Relaxed structures from a DFT study of P substituting for Al at the Σ3 (112)[1-10] symmetric tilt grain boundary in CsCl-type IrAl

They can include metastable forms and reference structures, such as a clean host or a free molecule. Learned potentials proposed many of the starting structures, and made any amorphous part.

A periodic cell (Al79Ir80P), relaxed in r2SCAN with the first 24 atoms held:
160
Lattice="8.4672 5.1851 0 -8.4672 5.1851 0 0 0 24.7844" pbc="T T T"
Ir -2.117 1.778 0
Ir 2.117 1.778 0
Al -6.35 4.373 0
Al -2.117 4.373 0
Al 2.117 4.373 0
Al 6.35 4.373 0
Ir -2.117 6.963 0
Ir 2.117 6.963 0
Al 0 0.901 1.334
Al -4.234 6.087 1.334
Al 0 6.087 1.334
Al 4.234 6.087 1.334
Ir -4.233 3.48 1.367
Ir 0 3.48 1.367
Ir 4.233 3.48 1.367
Ir 0 8.665 1.367
Al 0 0.901 23.45
Ir -4.233 3.48 23.418
Ir 0 3.48 23.418
Ir 4.233 3.48 23.418
Al -4.234 6.087 23.45
Al 0 6.087 23.45
Al 4.234 6.087 23.45
Ir 0 8.665 23.418
Al -2.117 2.597 2.494
Al 2.117 2.597 2.493
Ir -6.35 5.197 2.523
Ir -2.117 5.197 2.523
Ir 2.116 5.197 2.525
Ir 6.35 5.197 2.525
Al -2.117 7.782 2.493
Al 2.117 7.782 2.493
Al -4.234 4.324 3.745
Al -0.001 4.324 3.745
Al 4.233 4.321 3.742
Al -0.001 9.509 3.746
Ir 0 1.727 3.778
Ir -4.234 6.912 3.78
Ir -0.001 6.912 3.778
Ir 4.233 6.909 3.781
Ir -2.118 3.449 4.978
Ir 2.118 3.448 4.98
Al -6.35 6.037 4.964
Al -2.118 6.037 4.964
Al 2.115 6.038 4.966
Al 6.352 6.038 4.966
Ir -2.119 8.633 4.98
Ir 2.117 8.634 4.977
Al 0.001 2.577 6.193
Ir -4.234 5.17 6.199
Ir -0.002 5.17 6.197
Ir 4.234 5.16 6.196
Al -4.234 7.763 6.209
Al -0.001 7.763 6.193
Al 4.233 7.765 6.195
Ir 0.002 10.355 6.197
Ir -2.113 1.706 7.416
Ir 2.12 1.707 7.416
Al -6.347 4.303 7.429
Al -2.119 4.303 7.429
Al 2.113 4.3 7.425
Al 6.354 4.3 7.425
Ir -2.119 6.892 7.417
Ir 2.115 6.891 7.415
Ir -4.233 3.43 8.623
Ir -0.01 3.425 8.611
Al -4.233 6.017 8.646
Al 4.233 6.038 8.59
Ir 0.011 8.61 8.611
Al -0.006 0.82 8.651
Ir 4.233 3.459 8.674
Al 0.007 6.005 8.651
Al 2.072 2.53 9.873
Al -2.132 2.551 9.915
Ir -6.336 5.141 9.879
Ir -2.129 5.141 9.879
Ir 2.129 5.114 9.865
Ir 6.335 5.114 9.866
Al -2.072 7.715 9.873
Al 2.132 7.736 9.912
Ir -0.013 1.679 11.014
Ir 4.231 6.714 10.976
Ir -4.234 6.922 10.991
Ir 0.013 6.866 11.015
Al -4.232 4.174 11.078
P 4.236 4.184 11.075
Al 0.015 4.263 11.052
Al -0.013 9.45 11.051
Ir 2.228 3.432 12.344
Ir -2.226 8.616 12.342
Ir -2.043 3.434 12.395
Al -6.348 6.006 12.394
Al -2.117 6.006 12.395
Al 2.091 6.034 12.427
Al 6.378 6.036 12.427
Ir 2.045 8.616 12.392
Al -4.23 4.291 13.732
Al 0.018 4.302 13.725
Al 4.235 4.336 13.723
Al -0.013 9.488 13.725
Ir 0.019 1.731 13.769
Ir -4.231 6.91 13.761
Ir -0.013 6.916 13.77
Ir 4.236 6.912 13.782
Al -2.114 2.603 14.886
Al 2.125 2.604 14.882
Ir -6.344 5.189 14.916
Ir -2.116 5.19 14.918
Ir 2.115 5.176 14.918
Ir 6.355 5.177 14.917
Al -2.12 7.79 14.882
Al 2.119 7.788 14.886
Al 0.004 0.871 16.139
Al -4.231 6.059 16.14
Al 0.001 6.056 16.14
Al 4.236 6.062 16.14
Ir -4.231 3.477 16.176
Ir 0.002 3.469 16.173
Ir 4.236 3.47 16.172
Ir 0.002 8.654 16.172
Ir -2.115 1.74 17.372
Ir 2.119 1.74 17.373
Al -6.349 4.336 17.359
Al -2.114 4.337 17.359
Al 2.118 4.335 17.361
Al 6.353 4.335 17.361
Ir -2.115 6.926 17.374
Ir 2.119 6.925 17.372
Ir 0.002 0.013 18.59
Al -4.232 2.608 18.589
Al 0.001 2.606 18.588
Al 4.235 2.606 18.589
Ir -4.232 5.199 18.593
Ir 0.001 5.198 18.591
Ir 4.235 5.2 18.59
Al 0.002 7.791 18.589
Ir -2.116 3.473 19.81
Ir 2.118 3.472 19.809
Al -6.349 6.061 19.819
Al -2.116 6.061 19.819
Al 2.117 6.061 19.819
Al 6.352 6.061 19.819
Ir -2.117 8.658 19.81
Ir 2.117 8.658 19.81
Ir 0.001 1.743 21.008
Al -4.233 4.34 21.04
Al 0 4.339 21.04
Al 4.234 4.339 21.04
Ir -4.233 6.929 21.009
Ir 0 6.928 21.008
Ir 4.234 6.928 21.008
Al 0 9.524 21.04
Al -2.116 2.606 22.291
Al 2.117 2.606 22.291
Ir -6.35 5.207 22.263
Ir -2.116 5.207 22.263
Ir 2.117 5.207 22.262
Ir 6.351 5.206 22.262
Al -2.117 7.791 22.291
Al 2.117 7.791 22.291

A periodic cell (Al79Ir80P), relaxed in r2SCAN with the first 24 atoms held:
160
Lattice="8.4672 5.1851 0 -8.4672 5.1851 0 0 0 24.7844" pbc="T T T"
Ir -2.117 1.778 0
Ir 2.117 1.778 0
Al -6.35 4.373 0
Al -2.117 4.373 0
Al 2.117 4.373 0
Al 6.35 4.373 0
Ir -2.117 6.963 0
Ir 2.117 6.963 0
Al 0 0.901 1.334
Al -4.234 6.087 1.334
Al 0 6.087 1.334
Al 4.234 6.087 1.334
Ir -4.233 3.48 1.367
Ir 0 3.48 1.367
Ir 4.233 3.48 1.367
Ir 0 8.665 1.367
Al 0 0.901 23.45
Ir -4.233 3.48 23.418
Ir 0 3.48 23.418
Ir 4.233 3.48 23.418
Al -4.234 6.087 23.45
Al 0 6.087 23.45
Al 4.234 6.087 23.45
Ir 0 8.665 23.418
Al -2.116 2.594 2.492
Al 2.118 2.594 2.494
Ir -6.352 5.193 2.519
Ir -2.117 5.195 2.519
Ir 2.118 5.193 2.52
Ir 6.35 5.196 2.515
Al -2.117 7.779 2.49
Al 2.116 7.778 2.493
Al -4.235 4.317 3.739
Al 0.001 4.317 3.739
Al 4.233 4.32 3.744
Al -0.001 9.505 3.743
Ir 0 1.723 3.771
Ir -4.233 6.906 3.77
Ir -0.001 6.906 3.771
Ir 4.233 6.908 3.772
Ir -2.117 3.441 4.967
Ir 2.123 3.438 4.971
Al -6.353 6.031 4.964
Al -2.117 6.033 4.967
Al 2.119 6.03 4.964
Al 6.351 6.034 4.963
Ir -2.117 8.637 4.954
Ir 2.11 8.623 4.97
Al 0.002 2.568 6.193
Ir -4.248 5.145 6.171
Ir 0.015 5.145 6.172
Ir 4.24 5.168 6.187
Al -4.231 7.753 6.189
Al -0.002 7.752 6.189
Al 4.233 7.752 6.193
Ir -0.005 10.354 6.186
Ir -2.116 6.864 7.347
Ir -2.115 1.698 7.421
Ir 2.115 1.693 7.41
Al -6.368 4.289 7.433
Al -2.116 4.288 7.411
Al 2.136 4.289 7.434
Al 6.352 4.27 7.409
Ir 2.121 6.877 7.41
Ir -4.245 3.411 8.605
Ir 0.013 3.413 8.606
Ir 4.236 3.421 8.58
Al -4.221 5.993 8.574
Al -0.012 5.996 8.576
Ir 0.001 8.607 8.577
Al -0.005 0.815 8.651
Al 4.24 5.999 8.652
Ir -2.117 5.108 9.81
Al -2.117 2.563 9.897
Al 2.131 2.573 9.903
Ir 6.352 5.017 9.869
Ir -6.351 5.161 9.876
Ir 2.116 5.162 9.879
Al 2.101 7.758 9.904
P -2.126 7.946 10.51
Ir -4.12 6.885 10.855
Ir -0.124 6.893 10.857
Ir 0 1.698 11.024
Al -4.217 4.289 11.046
Al -0.022 4.292 11.047
Ir 4.232 6.881 11.025
Al 4.169 4.294 11.108
Al 0.062 9.482 11.103
Ir -2.126 3.429 12.4
Ir 2.042 3.454 12.397
Al -6.285 6.047 12.378
Al -2.119 6.015 12.442
Al 2.051 6.048 12.378
Al 6.35 6.071 12.423
Ir 2.17 8.64 12.396
Ir -2.122 8.785 12.647
Al -4.236 4.329 13.729
Al -0.002 4.33 13.731
Ir 0.013 1.746 13.77
Al 4.206 4.336 13.77
Ir -4.232 6.925 13.757
Ir -0.003 6.924 13.756
Ir 4.222 6.931 13.77
Al 0.025 9.521 13.767
Al -2.116 2.614 14.899
Al 2.126 2.614 14.889
Ir -6.354 5.199 14.93
Ir -2.117 5.19 14.929
Ir 2.121 5.2 14.93
Al -2.117 7.792 14.943
Al 2.108 7.798 14.888
Ir 6.351 5.24 14.998
Al -4.236 6.074 16.133
Al 0.003 6.073 16.133
Al 0.004 0.893 16.155
Ir -4.236 3.482 16.181
Ir 0.003 3.482 16.181
Ir 4.233 3.483 16.194
Al 4.232 6.078 16.155
Ir 0.002 8.667 16.193
Ir -2.116 1.764 17.402
Ir 2.119 1.751 17.382
Al -6.348 4.348 17.366
Al -2.116 4.345 17.369
Al 2.116 4.348 17.366
Al 6.351 4.351 17.382
Ir -2.116 6.931 17.385
Ir 2.116 6.936 17.382
Ir 0.002 0.023 18.605
Al -4.234 2.617 18.597
Al 0.001 2.617 18.597
Al 4.233 2.614 18.599
Ir -4.233 5.208 18.597
Ir 0 5.208 18.597
Ir 4.232 5.209 18.605
Al 0.001 7.799 18.598
Ir -2.117 3.482 19.821
Ir 2.116 3.48 19.816
Al -6.349 6.068 19.824
Al -2.117 6.066 19.827
Al 2.116 6.068 19.824
Al 6.351 6.07 19.828
Ir -2.117 8.663 19.818
Ir 2.118 8.664 19.815
Ir 0.001 1.749 21.015
Al -4.234 4.345 21.043
Al 0 4.345 21.043
Al 4.232 4.344 21.045
Ir -4.234 6.934 21.014
Ir 0 6.933 21.013
Ir 4.233 6.934 21.015
Al 0 9.529 21.045
Al -2.116 2.609 22.294
Al 2.117 2.608 22.293
Ir -6.35 5.208 22.265
Ir -2.117 5.209 22.267
Ir 2.116 5.208 22.266
Ir 6.35 5.208 22.266
Al -2.117 7.793 22.295
Al 2.117 7.794 22.294

A periodic cell (Al79Ir80P), relaxed in r2SCAN with the first 24 atoms held:
160
Lattice="8.4672 5.1851 0 -8.4672 5.1851 0 0 0 24.7844" pbc="T T T"
Ir -2.117 1.778 0
Ir 2.117 1.778 0
Al -6.35 4.373 0
Al -2.117 4.373 0
Al 2.117 4.373 0
Al 6.35 4.373 0
Ir -2.117 6.963 0
Ir 2.117 6.963 0
Al 0 0.901 1.334
Al -4.234 6.087 1.334
Al 0 6.087 1.334
Al 4.234 6.087 1.334
Ir -4.233 3.48 1.367
Ir 0 3.48 1.367
Ir 4.233 3.48 1.367
Ir 0 8.665 1.367
Al 0 0.901 23.45
Ir -4.233 3.48 23.418
Ir 0 3.48 23.418
Ir 4.233 3.48 23.418
Al -4.234 6.087 23.45
Al 0 6.087 23.45
Al 4.234 6.087 23.45
Ir 0 8.665 23.418
Al -2.117 2.601 2.493
Al 2.116 2.601 2.492
Ir -6.351 5.201 2.522
Ir -2.118 5.202 2.521
Ir 2.117 5.202 2.522
Ir 6.35 5.202 2.521
Al -2.117 7.787 2.492
Al 2.117 7.786 2.492
Al -4.234 4.331 3.744
Al -0.001 4.331 3.742
Al 4.233 4.332 3.743
Al 0 9.516 3.743
Ir 0 1.734 3.775
Ir -4.235 6.92 3.774
Ir 0 6.919 3.775
Ir 4.234 6.921 3.775
Ir -2.117 3.461 4.975
Ir 2.115 3.46 4.972
Al -6.35 6.048 4.964
Al -2.118 6.048 4.959
Al 2.116 6.05 4.965
Al 6.35 6.05 4.964
Ir -2.117 8.647 4.971
Ir 2.116 8.644 4.974
Al 0 2.588 6.191
Al 4.231 2.591 6.189
Ir -4.233 5.182 6.192
Ir -0.003 5.181 6.19
Ir 4.233 5.185 6.19
Al 0.002 7.776 6.192
Al 4.233 7.776 6.195
Ir 0 10.367 6.192
Ir -2.115 1.722 7.411
Ir 2.12 1.721 7.41
Al -6.348 4.316 7.423
Al -2.119 4.318 7.433
Al 2.115 4.318 7.42
Al 6.352 4.322 7.422
Ir -2.118 6.91 7.401
Ir 2.116 6.906 7.414
Al 0 0.846 8.643
Ir -4.237 3.441 8.612
Ir 0.003 3.437 8.608
Ir 4.233 3.453 8.602
Al -4.238 6.033 8.641
Al -0.005 6.023 8.622
Al 4.238 6.036 8.645
Ir 0.004 8.633 8.609
Al -2.116 2.577 9.905
Al 2.13 2.572 9.902
Ir -6.355 5.161 9.862
Ir -2.145 5.155 9.861
Ir 2.119 5.164 9.861
Ir 6.356 5.157 9.877
Al -2.146 7.772 9.851
Al 2.113 7.761 9.915
Ir 0 1.688 11.022
Al 0.036 4.246 11.036
Ir -0.064 6.848 10.967
Ir -4.248 6.883 11.018
Ir 4.242 6.882 11.023
Al -4.242 4.282 11.056
Al 4.237 4.276 11.057
Al 0.02 9.431 11.057
Ir 2.127 3.425 12.392
Ir -2.091 3.515 12.392
Al -6.347 6.004 12.393
P -1.809 5.989 12.405
Al 2.105 6.021 12.393
Al 6.359 5.991 12.393
Ir -2.119 8.481 12.392
Ir 2.206 8.62 12.394
Al 0.04 4.247 13.749
Al -4.242 4.282 13.73
Al 4.24 4.276 13.729
Al 0.023 9.435 13.73
Ir 0.003 1.689 13.765
Ir -4.242 6.882 13.765
Ir -0.055 6.854 13.82
Ir 4.246 6.883 13.763
Al -2.113 2.579 14.881
Al 2.134 2.573 14.883
Ir -6.352 5.163 14.925
Ir -2.14 5.161 14.918
Ir 2.123 5.165 14.925
Ir 6.358 5.158 14.909
Al -2.142 7.776 14.936
Al 2.119 7.764 14.875
Al 0.003 0.849 16.143
Al -4.235 6.036 16.144
Al 4.242 6.038 16.14
Ir -4.232 3.444 16.174
Ir 0.005 3.44 16.177
Ir 4.235 3.454 16.183
Al -0.001 6.025 16.164
Ir 0.007 8.635 16.178
Ir -2.113 1.723 17.375
Ir 2.122 1.723 17.375
Al -6.345 4.318 17.363
Al -2.116 4.32 17.353
Al 2.117 4.32 17.366
Al 6.354 4.323 17.364
Ir -2.116 6.91 17.384
Ir 2.119 6.907 17.372
Al -4.232 2.592 18.59
Al 0.003 2.589 18.594
Al 4.233 2.592 18.596
Ir -8.466 5.183 18.594
Ir -4.231 5.183 18.593
Ir 0 5.182 18.596
Ir 4.235 5.186 18.595
Al 0.004 7.777 18.594
Ir -2.115 3.461 19.81
Ir 2.117 3.461 19.813
Al -6.348 6.049 19.82
Al -2.117 6.049 19.826
Al 2.118 6.05 19.82
Al 6.352 6.05 19.821
Ir -2.116 8.647 19.813
Ir 2.118 8.645 19.811
Ir 0.001 1.735 21.01
Al -4.233 4.331 21.041
Al 0 4.331 21.043
Al 4.234 4.332 21.041
Ir -4.234 6.92 21.01
Ir 0.001 6.92 21.01
Ir 4.235 6.921 21.009
Al 0.001 9.516 21.041
Al -2.116 2.601 22.291
Al 2.117 2.601 22.293
Ir -6.35 5.201 22.263
Ir -2.117 5.202 22.264
Ir 2.117 5.202 22.263
Ir 6.351 5.202 22.263
Al -2.117 7.787 22.293
Al 2.118 7.786 22.293

A slab (Al79Ir80P), relaxed in r2SCAN with the first 24 atoms held:
160
Lattice="8.4672 5.1851 0 -8.4672 5.1851 0 0 0 36.31" pbc="T T F"
Al -0.002 0.932 17.431
Ir -4.236 3.514 17.407
Ir -0.002 3.514 17.407
Ir 4.231 3.514 17.407
Al -4.236 6.117 17.431
Al -0.002 6.117 17.431
Al 4.231 6.117 17.431
Ir -0.002 8.699 17.407
Ir -2.119 1.817 18.763
Ir 2.114 1.817 18.763
Al -6.353 4.407 18.77
Al -2.119 4.407 18.77
Al 2.114 4.407 18.77
Al 6.348 4.407 18.77
Ir -2.119 7.002 18.763
Ir 2.114 7.002 18.763
Al -0.002 0.924 20.101
Ir -4.236 3.503 20.126
Ir -0.002 3.503 20.126
Ir 4.231 3.503 20.126
Al -4.236 6.109 20.101
Al -0.002 6.109 20.101
Al 4.231 6.109 20.101
Ir -0.002 8.688 20.126
Al -6.35 5.966 6.5
Al -2.117 5.966 6.5
Al 2.117 5.966 6.5
Al 6.35 5.966 6.5
Ir -2.118 3.371 6.653
Ir 2.115 3.37 6.653
Ir -2.119 8.556 6.653
Ir 2.115 8.556 6.653
Al -4.237 4.3 7.506
Al -0.003 4.3 7.506
Al 4.23 4.3 7.506
Al -0.003 9.485 7.506
Ir -0.001 1.658 7.676
Ir -4.234 6.843 7.676
Ir -0.001 6.843 7.676
Ir 4.233 6.843 7.676
Al -2.12 2.576 8.923
Al 2.113 2.576 8.923
Al -2.12 7.761 8.923
Al 2.113 7.761 8.923
Ir -6.355 5.172 8.963
Ir -2.121 5.172 8.963
Ir 2.112 5.172 8.963
Ir 6.346 5.172 8.963
Al -0.004 0.877 10.071
Al -4.238 6.062 10.071
Al -0.004 6.062 10.071
Al 4.229 6.062 10.071
Ir -4.238 3.475 10.155
Ir -0.005 3.475 10.155
Ir 4.229 3.475 10.155
Ir -0.005 8.66 10.155
Al -6.354 4.334 11.349
Al -2.12 4.334 11.349
Al 2.113 4.333 11.349
Al 6.347 4.334 11.349
Ir -2.121 1.738 11.372
Ir 2.112 1.738 11.372
Ir -2.121 6.924 11.372
Ir 2.112 6.924 11.372
Ir -0.005 0.031 12.587
Al -4.237 2.62 12.553
Al -0.004 2.62 12.553
Al 4.23 2.62 12.553
Ir -4.238 5.216 12.587
Ir -0.005 5.216 12.587
Ir 4.229 5.217 12.587
Al -0.004 7.806 12.553
Ir -2.121 3.488 13.798
Ir 2.113 3.488 13.798
Al -6.354 6.078 13.803
Al -2.121 6.077 13.803
Al 2.113 6.078 13.803
Al 6.347 6.077 13.803
Ir -2.121 8.673 13.798
Ir 2.113 8.673 13.798
Ir -0.004 1.771 14.999
Al -4.237 4.363 15.018
Al -0.003 4.363 15.018
Al 4.23 4.363 15.018
Ir -4.237 6.956 14.999
Ir -0.004 6.956 14.999
Ir 4.23 6.956 14.999
Al -0.003 9.549 15.018
Ir -6.353 5.231 16.248
Ir -2.12 5.231 16.249
Ir 2.114 5.231 16.248
Ir 6.348 5.231 16.248
Al -2.119 2.633 16.272
Al 2.114 2.633 16.272
Al -2.12 7.818 16.272
Al 2.114 7.818 16.271
Al -2.119 2.627 21.268
Al 2.114 2.626 21.268
Ir -6.352 5.228 21.279
Ir -2.12 5.228 21.279
Ir 2.114 5.228 21.279
Ir 6.348 5.228 21.278
Al -2.119 7.811 21.268
Al 2.114 7.812 21.269
Ir -0.003 1.754 22.535
Al -4.237 4.35 22.515
Al 4.23 4.348 22.507
Al -0.004 4.35 22.511
Ir -4.237 6.937 22.537
Ir -0.004 6.939 22.535
Ir 4.23 6.939 22.535
Al -0.003 9.535 22.511
Ir -2.121 3.488 23.724
Ir 2.113 3.486 23.723
Al -6.353 6.069 23.748
Al -2.121 6.069 23.749
Al 2.111 6.07 23.746
Al 6.349 6.07 23.746
Ir -2.121 8.671 23.723
Ir 2.112 8.673 23.724
Ir -0.003 0.001 24.947
Ir -0.007 5.187 24.947
Ir 4.229 5.181 24.94
Al -4.237 2.6 24.963
Al 0 2.601 24.965
Al 4.23 2.596 24.964
Ir -4.238 5.182 24.958
Al -0.008 7.786 24.965
Ir -2.114 1.741 26.158
Ir 2.116 1.745 26.161
Al -6.35 4.33 26.242
Al -2.124 4.33 26.242
Al 2.111 4.328 26.239
Al 6.348 4.328 26.239
Ir -2.126 6.93 26.162
Ir 2.105 6.926 26.159
Al 4.23 6.039 27.334
Al -0.007 0.833 27.386
Ir -4.237 3.417 27.366
Ir -0.008 3.437 27.356
Ir 4.228 3.442 27.377
Al -4.237 6.022 27.417
Al 0 6.018 27.386
Ir -0.001 8.622 27.356
Ir -6.336 5.097 28.643
Ir -2.134 5.096 28.644
Ir 2.167 5.041 28.663
Ir 6.297 5.04 28.663
Al -2.136 2.548 28.812
Al 2.061 2.512 28.796
Al -2.068 7.696 28.8
Al 2.132 7.734 28.812
Ir 4.233 6.738 29.633
Ir -0.043 1.599 29.654
P 4.233 4.243 29.701
Ir 0.04 6.785 29.654
Ir -4.239 6.942 29.672
Al -0.013 4.207 29.821
Al -4.236 4.25 29.804
Al 0.009 9.392 29.821

A slab (Al79Ir80P), relaxed in r2SCAN with the first 24 atoms held:
160
Lattice="8.4672 5.1851 0 -8.4672 5.1851 0 0 0 36.31" pbc="T T F"
Al -0.002 0.932 17.431
Ir -4.236 3.514 17.407
Ir -0.002 3.514 17.407
Ir 4.231 3.514 17.407
Al -4.236 6.117 17.431
Al -0.002 6.117 17.431
Al 4.231 6.117 17.431
Ir -0.002 8.699 17.407
Ir -2.119 1.817 18.763
Ir 2.114 1.817 18.763
Al -6.353 4.407 18.77
Al -2.119 4.407 18.77
Al 2.114 4.407 18.77
Al 6.348 4.407 18.77
Ir -2.119 7.002 18.763
Ir 2.114 7.002 18.763
Al -0.002 0.924 20.101
Ir -4.236 3.503 20.126
Ir -0.002 3.503 20.126
Ir 4.231 3.503 20.126
Al -4.236 6.109 20.101
Al -0.002 6.109 20.101
Al 4.231 6.109 20.101
Ir -0.002 8.688 20.126
Al 2.115 6.012 6.531
Al 6.343 6.01 6.534
Al -6.49 6.056 6.499
Al -1.985 6.057 6.498
Ir 2.118 3.42 6.655
Ir -2.28 3.487 6.682
P -4.236 4.568 6.659
Ir -2.127 8.603 6.656
Ir 2.274 8.671 6.682
Al -0.021 4.329 7.474
Al 4.229 4.31 7.527
Al 0.013 9.515 7.471
Ir -4.238 6.663 7.618
Ir -0.075 1.737 7.683
Ir 4.228 6.85 7.695
Ir 0.066 6.922 7.684
Al 2.119 2.582 8.909
Al -2.129 7.767 8.91
Al -2.157 2.603 8.953
Ir -6.382 5.196 8.977
Ir -2.096 5.197 8.978
Ir 2.107 5.184 8.97
Ir 6.349 5.183 8.971
Al 2.147 7.788 8.953
Al -0.002 0.887 10.07
Ir 4.227 3.462 10.12
Al -4.238 6.04 10.064
Al -0.007 6.072 10.071
Al 4.23 6.062 10.078
Ir -4.239 3.473 10.202
Ir -0.002 3.481 10.156
Ir -0.009 8.666 10.156
Al 2.113 4.333 11.347
Al 6.345 4.333 11.348
Ir -2.116 1.735 11.381
Ir 2.115 1.746 11.372
Al -6.358 4.339 11.353
Al -2.117 4.339 11.353
Ir -2.125 6.931 11.372
Ir 2.106 6.92 11.381
Al 4.23 2.621 12.547
Ir -0.002 0.031 12.588
Al -4.237 2.624 12.552
Al -0.002 2.622 12.551
Ir -4.238 5.225 12.595
Ir -0.007 5.216 12.588
Ir 4.229 5.21 12.582
Al -0.006 7.807 12.551
Ir -2.121 3.488 13.801
Ir 2.113 3.488 13.798
Al -6.354 6.079 13.801
Al -2.121 6.079 13.801
Al 2.113 6.077 13.803
Al 6.347 6.077 13.803
Ir -2.121 8.673 13.798
Ir 2.114 8.673 13.801
Ir -0.003 1.77 14.999
Al -4.237 4.364 15.018
Al -0.005 4.363 15.017
Al 4.23 4.363 15.017
Ir -4.237 6.958 15.002
Ir -0.004 6.956 14.999
Ir 4.23 6.954 14.998
Al -0.003 9.548 15.016
Ir -6.353 5.231 16.25
Ir 2.114 5.23 16.248
Ir 6.348 5.23 16.248
Al -2.119 2.633 16.271
Al 2.114 2.633 16.271
Ir -2.12 5.231 16.25
Al -2.119 7.818 16.271
Al 2.114 7.818 16.27
Al -2.119 2.627 21.269
Al 2.114 2.627 21.269
Ir -6.353 5.227 21.279
Ir -2.119 5.228 21.279
Ir 2.114 5.228 21.279
Ir 6.348 5.228 21.278
Al -2.119 7.812 21.269
Al 2.114 7.812 21.269
Ir -0.003 1.754 22.534
Al -4.237 4.35 22.512
Al -0.003 4.35 22.512
Al 4.23 4.35 22.512
Ir -4.237 6.939 22.534
Ir -0.003 6.939 22.534
Ir 4.23 6.939 22.535
Al -0.003 9.535 22.512
Ir -2.121 3.487 23.723
Ir 2.112 3.487 23.723
Al -6.354 6.07 23.748
Al -2.12 6.07 23.748
Al 2.114 6.07 23.749
Al 6.347 6.07 23.749
Ir -2.121 8.672 23.723
Ir 2.112 8.672 23.723
Ir -4.238 5.186 24.945
Ir -0.004 5.186 24.945
Ir 4.229 5.186 24.945
Ir 8.463 5.186 24.945
Al -4.237 2.6 24.967
Al -0.003 2.6 24.967
Al 4.23 2.6 24.967
Al -0.003 7.785 24.967
Ir -2.121 1.741 26.158
Ir 2.113 1.741 26.158
Al -6.354 4.329 26.241
Al -2.12 4.329 26.241
Al 2.113 4.329 26.241
Al 6.347 4.329 26.241
Ir -2.121 6.926 26.158
Ir 2.113 6.926 26.158
Al -0.003 0.839 27.389
Ir -4.237 3.436 27.352
Ir -0.004 3.436 27.352
Ir 4.23 3.436 27.352
Al -4.236 6.024 27.389
Al -0.003 6.024 27.389
Al 4.231 6.024 27.389
Ir -0.004 8.621 27.352
Ir -6.35 5.107 28.639
Ir -2.117 5.107 28.639
Ir 2.117 5.107 28.64
Ir 6.351 5.107 28.639
Al -2.119 2.563 28.805
Al 2.114 2.563 28.805
Al -2.119 7.748 28.805
Al 2.114 7.748 28.805
Ir -0.001 1.634 29.661
Ir -4.234 6.819 29.661
Ir -0.001 6.819 29.661
Ir 4.233 6.819 29.661
Al -4.233 4.229 29.814
Al 0.001 4.229 29.814
Al 4.234 4.229 29.813
Al 0.001 9.415 29.813
